Relaxed crystal structures

Na3AuS2 (R-3c), relaxed in r2SCAN+rVV10:
{"group": "R-3c", "cell": {"a": 7.532, "c": 16.629}, "sites": [["Na", "18e", 0.2838, 0, 0.25], ["Au", "6b", 0, 0, 0], ["S", "12c", 0, 0, 0.1387]]}

NaAu3S2 (P-3m1), relaxed in r2SCAN+rVV10:
{"group": "P-3m1", "cell": {"a": 5.833, "c": 4.923}, "sites": [["Na", "1a", 0, 0, 0], ["Au", "3f", 0.5, 0, 0.5], ["S", "2d", "1/3", "2/3", 0.1659]]}

KAu3S2 (P-3m1), relaxed in r2SCANh:
{"group": "P-3m1", "cell": {"a": 6.151, "c": 5.036}, "sites": [["K", "1a", 0, 0, 0], ["Au", "3f", 0.5, 0, 0.5], ["S", "2d", "1/3", "2/3", 0.2002]]}

KCu3S2 (P-3m1), relaxed in r2SCAN+rVV10:
{"group": "P-3m1", "cell": {"a": 5.146, "c": 5.844}, "sites": [["K", "1a", 0, 0, 0], ["Cu", "3f", 0.5, 0, 0.5], ["S", "2d", "1/3", "2/3", 0.231]]}
